Relaxed structures: PbPt on amorphous Al2O3

The learned potential PET-MAD made the oxide and the electrode by melting and quenching. DFT then relaxed the atoms toward forces of 0.1 eV/Å.

A periodic stack of oxide and electrode (Al58O87Pb27Pt26), relaxed in r2SCAN:
198
Lattice="10.5 0 0 0 10.5 0 0 0 27.1506" pbc="T T T"
O 7.502 8.547 0.018
Al 9.863 3.372 0.368
O 6.904 5.931 0.59
O 1.733 6.102 0.606
Al 0.071 6.411 0.695
O 8.968 1.935 1.023
O 1.149 3.258 0.991
O 4.309 1.74 1.193
O 3.974 4.665 1.164
O 6.424 3.466 1.277
O 9.74 4.96 1.322
O 2.315 9.54 1.271
Al 7.191 1.849 1.355
O 6.554 0.201 1.472
Al 4.797 10.377 1.46
Al 9.801 0.449 1.552
Al 7.13 9.029 1.74
Al 2.666 5.571 1.95
O 0.023 7.786 1.9
O 5.366 8.587 1.871
Al 4.798 3.267 1.959
O 0.762 1.07 2.204
Al 6.87 5.968 2.388
Al 1.654 8.333 2.36
O 7.704 7.539 2.642
O 8.717 9.854 2.593
Al 1.284 2.881 2.74
O 2.926 7.187 2.696
Al 2.268 0.328 2.816
Al 9.45 4.707 3.067
O 4.012 10.453 3.073
O 7.484 1.957 3.172
O 7.729 4.686 3.223
Al 4.583 7.638 3.161
O 2.047 4.593 3.297
O 5.363 6.064 3.263
Al 9.32 7.86 3.266
O 2.497 1.933 3.62
O 10.261 3.252 3.561
O 5.243 3.374 3.651
O 1.418 9.485 3.717
O 9.787 6.195 3.84
Al 7.95 0.495 4.026
Al 7.089 3.37 4.308
O 4.607 8.494 4.699
Al 4.793 10.26 4.67
O 6.499 10.459 4.742
O 9.582 0.61 4.769
Al 4.751 4.682 4.767
O 9.788 8.33 4.936
Al 9.944 2.356 5.13
Al 2.205 5.033 5.127
Al 0.257 9.791 5.096
O 3.671 6.061 5.217
Al 2.654 2.104 5.384
O 8.361 2.933 5.463
O 3.36 3.701 5.564
O 6.304 4.559 5.589
Al 9.976 6.584 5.58
O 3.596 0.575 5.827
O 1.005 2.384 5.88
O 0.949 5.808 5.953
Al 4.325 7.444 6.106
Al 6.985 5.852 6.544
O 8.626 6.237 6.577
O 1.068 10.044 6.563
O 5.781 6.987 6.875
O 3.257 8.355 7.092
Al 2.714 10.023 7.112
Pb 7.859 2.013 8.432
Pb 0.381 1.163 8.709
Pb 2.264 7.911 9.273
Pb 5.612 9.924 9.33
Pb 9.491 7.67 9.362
Pt 2.783 0.069 9.544
Pb 0.558 4.439 9.583
Pb 6.345 5.573 9.609
Pb 4.442 2.921 9.853
Pt 8.622 10.224 9.945
Pt 8.356 3.652 10.659
Pt 7.18 8.013 10.799
Pt 1.975 2.306 10.912
Pt 6.62 1.502 10.973
Pt 0.515 10.296 11.275
Pt 9.792 5.767 11.653
Pb 4.52 7.971 11.822
Pt 4.146 0.623 11.856
Pt 4.527 5.109 11.866
Pt 1.9 4.892 12.147
Pt 7.222 5.673 12.191
Pb 0.968 7.75 12.416
Pb 10.172 2.505 12.48
Pb 8.638 9.832 12.744
Pb 6.839 3.19 13.077
Pb 3.426 2.901 13.445
Pt 6.785 7.952 13.556
Pb 1.803 0.134 13.759
Pt 3.015 6.836 13.941
Pb 5.618 10.393 14.132
Pb 8.976 6.358 14.431
Pt 8.08 1.408 14.707
Pb 5.346 5.668 14.729
Pb 1.217 4.745 14.989
Pt 0.279 2.088 15.313
Pt 9.926 9.976 15.273
Pt 0.88 7.673 15.393
Pt 5.549 2.309 15.478
Pt 3.311 9.034 15.467
Pt 2.988 1.417 16.035
Pt 8.761 3.916 15.97
Pt 5.893 8.363 16.08
Pt 3.725 4.085 16.418
Pt 7.308 6.154 16.635
Pb 8.413 8.673 17.138
Pb 1.37 9.848 17.298
Pb 8.758 1.498 17.384
Pb 5.13 0.356 17.479
Pt 1.774 5.882 17.546
Pb 4.089 7.231 17.732
Pb 6.286 3.846 17.768
Pb 1.566 3.052 17.935
Pb 9.624 5.49 18.126
Al 2.517 5.462 19.952
O 2.458 3.706 20.118
O 6.969 5.029 20.417
O 3.671 8.641 20.423
Al 8.581 4.342 20.589
O 8.155 2.509 20.728
O 9.266 8.193 20.713
O 6.656 10.09 20.666
O 4.031 5.888 20.78
O 1.441 6.689 20.938
O 10.361 3.562 21.012
Al 5.091 9.257 21.146
Al 5.733 5.93 21.2
Al 7.733 8.722 21.233
O 0.657 1.231 21.292
Al 7.073 1.236 21.353
Al 1.606 2.916 21.402
O 6.145 7.721 21.408
Al 10.275 7.082 21.576
Al 2.738 7.761 21.626
Al 9.594 1.956 21.696
O 9.319 5.593 21.797
O 5.745 1.97 22.078
O 8.526 0.562 22.285
O 2.725 1.774 22.391
O 1.746 9.087 22.428
Al 1.639 0.37 22.466
O 4.543 10.061 22.575
O 1.635 4.315 22.725
Al 10.354 4.452 22.741
Al 4.326 2.047 23.013
O 6.109 5.765 23.028
O 7.78 8.611 23.003
O 9.824 2.815 23.243
O 3.232 6.899 23.154
O 4.328 3.833 23.413
Al 3.025 5.098 23.443
O 0.008 7.343 23.434
Al 6.553 7.433 23.534
Al 8.413 10.117 23.8
O 0.787 0.183 24.047
Al 5.953 4.288 23.998
Al 0.887 8.833 24.032
O 7.28 3.133 24.209
Al 5.145 10.056 24.174
O 9.714 4.976 24.385
O 5.207 8.273 24.442
O 6.811 10.481 24.481
O 4.567 1.228 24.637
Al 9.354 6.649 24.701
Al 9.126 3.289 24.795
O 9.537 9.15 24.84
O 7.532 6.894 25.017
Al 3.635 7.319 24.952
O 8.861 1.217 25.05
Al 7.117 1.589 25.09
O 3 5.571 25.156
O 2.29 8.614 25.342
Al 0.04 0.803 25.598
O 5.668 4.55 25.757
O 0.179 2.709 25.922
O 3.431 3.111 26.254
O 1.753 0.832 26.38
O 8.495 3.836 26.435
O 4.676 6.851 26.435
O 9.855 7.128 26.403
Al 4.559 1.643 26.459
Al 4.024 4.966 26.47
Al 6.45 7.17 26.513
Al 9.129 8.768 26.505
O 6.359 1.863 26.604
Al 1.835 2.58 26.669
Al 2.594 9.812 26.692
O 4.296 10.294 26.806
Al 6.914 4.308 26.978
O 9.991 10.171 27.121

A periodic stack of oxide and electrode (Al58O87Pb27Pt26), relaxed in r2SCAN:
198
Lattice="10.5 0 0 0 10.5 0 0 0 28.2303" pbc="T T T"
O 7.003 8.87 0.005
Al 0.657 0.728 0.075
Al 8.831 9.036 0.092
O 6.335 3.789 0.254
O 3.629 4.544 0.348
O 9.11 4.706 0.283
Al 2.897 6.245 0.356
O 4.186 1.631 0.538
O 6.369 6.267 0.489
Al 5.925 2.124 0.636
Al 3.013 2.938 0.844
O 1.953 10.161 0.856
Al 3.742 10.367 0.862
O 1.208 6.28 1.041
Al 7.496 5.03 1.135
Al 1.258 8.296 1.113
Al 5.799 7.907 1.22
O 9.97 8.508 1.432
Al 10.234 5.475 1.462
O 4.121 7.041 1.533
O 10.484 1.389 1.724
O 5.127 9.732 1.793
O 8.835 6.337 2.195
O 6.311 1.708 2.275
O 2.555 2.735 2.546
O 8.22 10.001 2.491
O 0.381 4.333 2.604
Al 0.762 2.62 2.713
O 6.768 7.87 2.678
O 2.067 8.159 2.714
O 7.454 4.351 2.752
Al 8.613 8.216 2.763
Al 6.486 10.474 2.787
Al 9.465 0.681 3.243
Al 3.397 6.948 3.187
Al 6.795 2.94 3.616
O 2.83 5.321 3.599
Al 8.178 5.704 3.835
O 8.081 1.65 4
O 0.148 1.812 4.12
Al 3.24 3.547 4.091
Al 1.178 8.634 4.145
O 5.024 3.237 4.162
Al 0.963 5.21 4.218
O 10.306 9.74 4.2
O 8.544 7.562 4.42
Al 6.227 7.893 4.448
O 6.109 9.809 4.351
O 4.377 7.655 4.514
O 9.65 5.106 4.666
O 6.55 6.08 4.652
O 1.045 6.969 4.786
O 1.625 3.716 5.03
O 2.339 9.461 5.163
O 7.329 3.589 5.335
O 3.476 1.962 5.646
Al 0.603 2.397 5.706
Al 8.096 1.947 5.818
Al 5.081 2.696 5.969
Al 3.557 8.37 5.952
Al 2.844 0.412 6.132
Al 6.551 5.026 6.077
Al 6.124 10.137 6.089
Al 10.2 10.089 6.071
Al 8.402 7.617 6.218
O 8.691 0.348 6.293
O 6.312 1.409 6.273
O 6.805 8.426 6.255
O 1.068 0.811 6.427
O 9.588 2.975 6.442
Al 9.463 4.766 6.409
O 4.359 9.87 6.542
O 10.051 8.344 6.629
Al 0.955 7.055 6.655
O 5.217 4.223 6.803
O 8.058 5.874 6.759
O 2.597 7.438 7.001
O 0.308 5.548 7.122
Pb 1.589 9.432 9.425
Pb 3.725 1.983 9.658
Pb 10.368 3.287 9.659
Pb 3.744 5.696 9.787
Pb 7.919 0.957 10.001
Pb 10.198 7.088 10.05
Pb 5.465 9.295 10.089
Pb 7.332 5.526 10.191
Pt 1.142 1.216 10.923
Pt 2.236 3.765 11.071
Pt 9.808 9.757 11.138
Pt 3.168 8.004 11.184
Pt 7.642 8.138 11.403
Pt 5.587 1.347 11.604
Pt 7.716 3.212 11.742
Pt 9.942 4.939 11.84
Pt 5.39 6.604 11.941
Pb 3.117 0.024 12.435
Pb 5.021 3.941 12.738
Pb 1.905 5.782 12.822
Pb 9.975 1.97 12.924
Pt 7.946 0.043 12.959
Pt 5.673 9.15 13.084
Pt 7.7 5.581 13.241
Pb 9.575 7.677 13.324
Pt 3.419 7.698 13.855
Pb 5.997 1.157 14.545
Pt 0.318 4.215 14.476
Pb 2.55 2.559 14.653
Pb 6.063 7.067 14.873
Pb 8.072 3.483 15.13
Pt 3.829 10.096 15.052
Pt 9.227 6.081 15.643
Pb 1.322 8.518 15.579
Pb 8.932 10.144 15.551
Pt 4.918 3.748 15.653
Pt 1.565 0.65 16.363
Pb 2.907 5.386 16.594
Pt 3.943 7.884 16.61
Pt 6.863 5.261 16.96
Pt 7.88 7.977 16.975
Pt 4.141 1.51 17.099
Pt 9.699 1.761 17.121
Pt 0.371 4.369 17.121
Pt 5.798 9.858 17.248
Pt 6.89 1.815 17.336
Pb 10.131 6.823 18.21
Pb 1.716 2.439 18.501
Pb 3.116 9.791 18.481
Pb 5.163 3.65 18.625
Pb 5.741 7.206 18.605
Pb 8.576 3.826 18.759
Pb 8.135 10.28 18.828
O 3.687 8.993 21.21
O 1.377 0.448 21.371
O 6.638 7.691 21.379
O 10.407 2.943 21.457
O 1.694 5.545 21.522
O 9.285 10.464 21.786
Al 10.433 1.255 21.881
O 6.108 3.439 21.86
Al 5.028 8.131 21.851
O 4.548 6.252 21.962
Al 2.333 9.703 22.001
O 9.496 7.513 22.14
Al 0.546 6.717 22.163
Al 0.874 4.065 22.261
Al 5.781 5.024 22.409
Al 7.757 7.291 22.584
Al 3.165 5.349 22.651
O 1.605 8.055 22.656
Al 9.484 9.209 22.891
O 2.448 3.682 22.972
Al 6.147 2.334 23.193
O 7.215 0.946 23.257
O 5.336 9.256 23.26
O 0.13 5.359 23.397
O 7.119 5.799 23.371
O 7.981 8.643 23.728
O 2.551 10.4 23.68
O 10.219 1.578 23.797
O 4.675 4.443 23.769
O 4.631 1.628 23.945
Al 3.402 2.876 24.242
O 3.009 6.223 24.246
Al 6.865 9.943 24.153
Al 8.52 1.696 24.337
Al 2.17 7.771 24.305
O 0.061 9.537 24.259
Al 4.229 10.203 24.312
O 7.384 3.145 24.374
Al 1.058 0.578 24.652
Al 7.283 4.834 24.884
O 2.016 2.018 25.118
Al 0.006 5.735 25.103
O 3.338 8.698 25.229
Al 4.208 5.346 25.309
O 0.775 7.312 25.319
O 8.161 0.312 25.456
O 5.662 10.077 25.51
O 8.828 5.29 25.644
O 3.367 3.883 25.847
Al 0.014 8.907 25.914
O 5.909 5.125 26.004
O 0.619 4.5 26.298
Al 1.833 3.197 26.385
O 9.087 2.556 26.49
O 0.86 10.447 26.452
Al 3.531 8.195 26.848
Al 9.448 4.165 26.89
Al 8.351 1.1 26.993
O 4.045 6.436 26.969
O 9.409 8.187 26.968
Al 6.039 9.969 27.197
O 6.702 1.055 27.698
O 4.402 9.459 27.679
Al 5.342 5.153 27.756
O 2.221 7.864 27.9
O 1.64 2.418 27.994
O 9.369 0.209 28.072

A periodic stack of oxide and electrode (Al58O87Pb27Pt26), relaxed in r2SCAN:
198
Lattice="10.5 0 0 0 10.5 0 0 0 28.0333" pbc="T T T"
O 4.378 5.101 0.045
O 5.035 2.158 0.058
O 0.102 7.117 0.201
O 6.345 10.11 0.244
O 7.198 3.868 0.271
Al 6.228 8.397 0.419
Al 5.514 3.838 0.533
O 0.816 1.422 0.65
Al 1.025 3.187 0.836
O 7.929 7.887 0.844
Al 2.854 5.091 0.97
Al 6.131 1.068 1.072
O 0.906 9.321 1.199
Al 8.338 3.34 1.446
O 4.787 8.126 1.355
O 7.821 1.587 1.664
O 2.625 3.43 1.664
O 10.092 3.711 1.735
O 2.099 6.346 1.948
Al 0.719 7.6 1.923
Al 1.225 0.34 2.043
O 5.2 3.861 2.332
O 5.15 1.234 2.561
O 9.679 6.706 2.628
O 6.508 6.628 2.724
Al 8.081 7.516 2.658
Al 8.524 0.466 2.849
O 2.727 0.808 2.792
Al 3.768 2.592 2.759
O 8.046 4.381 2.837
Al 4.978 7.54 2.956
O 10.298 0.466 3.057
O 7.928 9.3 3.108
Al 6.394 4.905 3.17
Al 9.786 4.965 3.241
Al 4.207 0.075 3.501
O 4.083 6.235 3.749
O 1.329 7.944 3.707
Al 2.264 6.335 3.769
O 0.941 5.096 4.022
O 4.788 8.984 4.02
O 3.22 3.148 4.405
O 8.322 1.041 4.492
O 7.983 7.361 4.74
Al 10.3 0.6 4.859
O 6.454 4.932 4.9
Al 7.991 9.091 4.929
O 4.199 0.81 5.081
O 0.269 2.268 5.096
O 9.257 4.808 5.104
Al 0.621 8.549 5.263
O 9.62 9.518 5.34
O 1.4 10.212 5.467
Al 1.78 3.05 5.562
Al 4.268 5.947 5.627
Al 7.873 5.862 5.619
O 2.514 6.142 5.615
Al 4.273 2.531 5.795
Al 0.797 5.679 5.814
Al 5.144 8.953 5.91
O 6.758 9.926 5.928
Al 7.38 1.23 5.981
O 6.028 2.366 6.148
Al 9.68 3.343 6.117
O 5.308 7.242 6.112
Al 2.889 0.276 6.232
O 0.145 7.199 6.224
O 4.513 4.329 6.44
Al 6.275 4.104 6.51
O 0.769 4.117 6.631
O 2.745 2.017 6.671
O 8.59 2.204 6.799
O 3.837 9.521 6.909
O 7.537 5.093 7.161
Pb 10.023 8.72 8.859
Pb 3.228 8.303 9.244
Pb 2.626 5.231 9.55
Pb 6.519 6.402 9.564
Pb 6.835 1.344 9.932
Pb 9.611 4.695 10.293
Pt 1.385 9.984 10.434
Pb 2.185 2.104 10.829
Pt 0.943 7.14 10.841
Pt 8.629 7.484 10.972
Pt 8.987 10.237 10.999
Pt 6.969 3.917 11.117
Pt 4.468 0.241 11.231
Pt 4.589 5.224 11.441
Pt 4.888 7.896 11.399
Pt 8.982 2.235 11.623
Pb 6.914 9.303 12.468
Pb 4.904 2.697 12.612
Pt 0.437 0.77 12.672
Pt 6.913 6.252 12.727
Pt 10.387 8.663 12.825
Pb 2.814 9.147 12.826
Pt 0.473 3.445 12.91
Pt 10.007 5.98 12.917
Pb 2.339 5.631 12.99
Pb 8.001 3.876 13.791
Pb 2.275 1.697 14.623
Pb 9.378 0.658 14.926
Pb 8.361 7.44 14.877
Pb 5.557 0.031 14.998
Pb 5.395 5.799 14.964
Pt 3.141 7.39 15.06
Pb 0.822 8.713 15.415
Pb 0.335 4.556 15.537
Pt 4.684 2.71 15.702
Pt 7.308 2.138 15.865
Pt 3.017 4.754 16.089
Pt 3.264 9.703 16.627
Pt 5.456 8.245 16.692
Pt 1.012 0.714 16.941
Pt 8.679 4.114 17.125
Pt 7.207 6.301 17.125
Pt 7.578 10.202 17.074
Pt 1.308 6.6 17.227
Pt 9.534 8.347 17.512
Pb 2.612 2.732 17.905
Pb 6.008 3.908 17.965
Pb 5.116 0.604 18.194
Pb 9.3 1.676 18.195
Pb 3.958 6.444 18.167
Pb 1.427 9.046 18.746
Pb 9.728 5.905 18.898
Pb 7.121 8.327 19.067
O 3.832 7.365 20.958
O 9.341 2.651 21.142
O 2.269 4.672 21.096
O 5.604 9.938 21.09
Al 2.574 6.305 21.463
O 0.974 7.174 21.647
O 6.43 2.434 21.719
Al 4.449 8.797 21.719
O 1.332 1.88 21.769
Al 7.992 3.408 21.768
O 8.001 5.238 21.762
Al 9.47 6.455 21.812
O 2.893 9.767 21.83
Al 6.53 0.584 21.984
Al 1.32 8.905 21.993
O 0.072 10.141 21.97
Al 10.107 1.442 22.118
O 3.699 2.327 22.187
Al 2.173 3.372 22.156
O 8.684 7.94 22.196
O 8.242 0.457 22.3
Al 2.648 0.885 22.431
Al 5.13 3.185 22.66
Al 9.078 9.489 22.743
O 5.265 4.97 22.753
Al 6.988 5.251 23.211
O 2.821 6.284 23.276
O 4.857 8.228 23.409
O 10.075 5.968 23.493
O 5.788 0.35 23.599
O 7.705 3.632 23.617
Al 4.549 6.424 23.799
Al 1.204 6.777 23.831
O 1.254 8.535 23.757
O 10.196 2.128 23.858
O 2.154 3.51 23.997
O 2.052 0.607 24.08
O 6.525 6.401 24.404
O 5.081 2.949 24.477
O 9.525 9.765 24.464
Al 8.823 2.8 24.758
Al 5.24 9.436 24.795
Al 0.822 9.903 24.847
Al 6.001 1.494 24.923
Al 1.33 2.063 24.892
Al 3.565 3.763 25.112
Al 9.725 5.679 25.24
O 7.748 1.437 25.423
O 4.138 5.464 25.382
O 6.993 9.108 25.407
O 0.896 6.221 25.54
O 9.403 4.083 25.748
Al 7.108 7.361 25.716
Al 8.404 10.234 25.746
O 4.929 0.486 25.864
O 4.223 8.365 25.895
O 0.51 0.939 26.024
O 8.775 6.983 26.144
O 2.877 2.527 26.194
O 1.262 9.051 26.368
Al 4.408 6.517 26.838
Al 3.849 1.26 27.019
Al 2.904 8.831 26.961
O 6.073 7.124 27.126
Al 1.25 6.295 27.222
O 9.325 9.71 27.209
O 2.812 7.075 27.478
Al 0.694 10.423 27.506
Al 9.2 7.975 27.653
O 2.888 10.456 27.661
O 1.493 4.66 27.878

A periodic stack of oxide and electrode (Al58O87Pb27Pt26), relaxed in r2SCAN:
198
Lattice="10.5 0 0 0 10.5 0 0 0 28.7199" pbc="T T T"
Al 4.102 1.684 0.188
O 5.015 3.219 0.194
Al 9.649 5.743 0.379
Al 2.433 5.933 0.406
O 6.052 7.943 0.366
O 5.455 0.362 0.487
Al 4.801 9.228 0.608
Al 6.671 3.607 0.712
O 9.051 4.037 0.653
Al 10.165 10.022 0.695
Al 7.171 0.409 0.891
O 7.557 2.102 0.896
O 0.781 5.494 0.915
O 8.563 6.879 0.947
O 10.226 1.248 0.976
O 1.542 9.954 0.996
O 2.621 7.535 1.164
Al 1.601 1.234 1.468
Al 6.984 6.859 1.527
O 6.191 5.205 1.569
Al 9.277 2.549 1.731
O 3.411 1.716 1.995
O 2.946 4.947 1.952
O 9.816 9.152 2.171
O 4.349 9.321 2.316
O 0.684 2.954 2.429
Al 1.24 4.648 2.466
Al 4.61 5.142 2.486
O 7.153 10.123 2.543
Al 3.27 7.97 2.752
O 8.443 2.503 3.25
O 4.58 6.783 3.16
O 7.26 7.549 3.169
Al 8.391 8.974 3.216
O 1.226 0.555 3.256
Al 0.585 9.423 3.418
Al 4.046 2.372 3.503
Al 5.547 10.089 3.463
O 4.947 3.928 3.701
O 5.483 1.325 3.847
O 0.522 5.218 3.89
O 1.939 8.32 3.872
Al 1.032 2.113 4.003
Al 7.252 1.867 4.334
Al 5.878 7.342 4.323
O 2.578 2.918 4.443
O 9.652 9.033 4.516
O 5.451 8.938 4.727
O 7.884 0.536 5.243
O 6.231 5.949 5.329
O 0.075 1.76 5.378
Al 5.571 4.276 5.441
Al 0.09 5.406 5.54
O 2.736 6.099 5.468
O 6.909 3.126 5.551
Al 1.965 7.639 5.623
Al 2.733 4.369 5.739
O 8.957 4.995 6.018
O 0.291 7.11 6.049
Al 9.263 0.808 6.2
Al 9.562 8.4 6.189
O 4.23 3.923 6.413
O 1.083 4.149 6.47
Al 7.584 6.09 6.55
O 8.052 7.712 6.567
O 2.155 9.039 6.643
Al 8.057 3.633 6.82
Al 0.471 2.559 6.949
O 10.014 9.905 7.037
O 9.168 2.344 7.263
O 1.359 1.333 7.711
O 7.079 4.824 7.651
Al 1.252 10.082 7.78
Pb 4.538 9.237 7.922
Pb 2.032 6.72 9.447
Pb 5.017 5.331 9.485
Pb 6.372 2.142 9.917
Pt 1.924 9.397 10.043
Pb 7.216 9.502 10.035
Pt 4.237 0.346 10.14
Pb 2.385 2.477 10.053
Pt 4.461 7.997 10.398
Pb 9.394 3.669 10.525
Pb 10.057 0.294 10.838
Pt 1.131 5.006 11.448
Pt 6.752 4.404 11.512
Pb 6.629 7.115 11.908
Pt 3.848 4.37 11.956
Pb 0.186 7.751 11.988
Pt 6.269 0.562 12.206
Pt 2.901 6.931 12.42
Pt 3.562 1.713 12.458
Pt 0.772 2.344 12.504
Pt 8.385 9.227 12.718
Pt 8.48 2.324 12.849
Pb 3.989 9.474 12.865
Pb 8.756 5.188 13.578
Pb 5.845 2.947 13.787
Pb 1.774 4.483 14.063
Pb 10.204 0.448 14.234
Pb 4.81 5.945 14.313
Pt 7.042 7.509 14.76
Pb 6.792 10.352 14.866
Pb 1.816 7.886 15.062
Pt 9.652 8.256 15.065
Pb 2.903 1.318 15.153
Pt 4.505 8.519 15.57
Pt 6.942 4.747 15.873
Pt 0.468 5.769 16.232
Pb 9.446 3.287 16.26
Pt 1.972 3.545 16.757
Pt 8.734 10.307 16.837
Pt 0.591 1.17 16.903
Pt 4.591 3.289 16.92
Pt 2.573 9.71 17.05
Pt 4.995 0.541 17.079
Pt 7.083 2.211 17.075
Pt 4.933 6.199 17.167
Pb 8.555 6.698 17.205
Pt 6.551 8.603 17.292
Pb 2.453 5.736 18.328
Pb 0.23 9.083 18.254
Pb 2.915 1.628 18.72
Pb 6.28 4.324 18.815
Pb 4.275 8.424 18.907
Pb 7.108 0.26 19.071
O 9.552 5.844 20.303
Al 10.198 4.63 21.346
Al 10.169 7.17 21.262
O 0.84 8.442 21.286
O 0.623 3.106 21.537
O 3.769 4.028 21.685
O 9.08 0.76 22.118
O 8.789 8.018 22.118
Al 2.4 3.011 22.176
O 0.696 5.846 22.161
O 6.601 6.015 22.219
O 2.497 1.31 22.41
O 8.864 3.892 22.373
Al 5.018 5.037 22.419
Al 9.791 2.268 22.482
Al 1.538 8.833 22.79
Al 9.133 9.684 22.809
O 3.864 6.276 23.012
O 3.192 9.355 23.093
Al 7.6 4.858 23.152
Al 2.132 5.76 23.17
Al 7.337 7.495 23.154
O 6.101 3.979 23.546
Al 3.574 0.632 23.562
O 2.016 4.023 23.701
O 0.246 9.684 23.663
O 5.736 8.061 23.798
O 1.838 7.379 23.944
Al 3.942 7.885 23.882
O 7.815 9.331 23.967
O 4.04 2.299 24.238
O 10.06 2.303 24.244
O 8.141 6.194 24.297
Al 6.263 9.493 24.75
O 4.793 10.457 24.697
Al 5.683 2.744 24.806
Al 3.179 3.746 25.137
O 7.153 1.86 25.157
Al 0.352 3.576 25.274
O 0.151 5.364 25.252
Al 0.39 9.657 25.41
Al 8.843 1.635 25.45
O 2.845 5.567 25.525
Al 1.353 6.693 25.641
O 10.462 7.899 25.694
O 3.72 8.134 25.655
Al 9.199 6.543 25.774
O 9.41 0.004 26.031
O 1.84 2.911 26.027
O 4.79 3.763 26.004
O 1.845 10.445 26.019
Al 4.17 9.832 26.405
O 9.496 2.954 26.493
O 5.971 9.262 26.526
Al 3.713 6.642 26.704
O 8.105 7.776 26.709
O 5.516 6.346 26.811
Al 2.301 1.432 26.895
O 4.023 1.04 27.09
Al 9.013 9.191 27.242
O 9.34 5.591 27.349
Al 6.445 7.733 27.286
O 1.964 7.07 27.431
Al 5.203 4.565 27.502
Al 8.674 3.987 27.591
O 6.964 4.197 27.758
O 0.103 8.973 28.026
O 3.62 9.102 28.04
O 3.735 5.418 28.106
Al 1.907 8.641 28.528
O 2.24 1.838 28.598
O 8.367 10.018 28.67
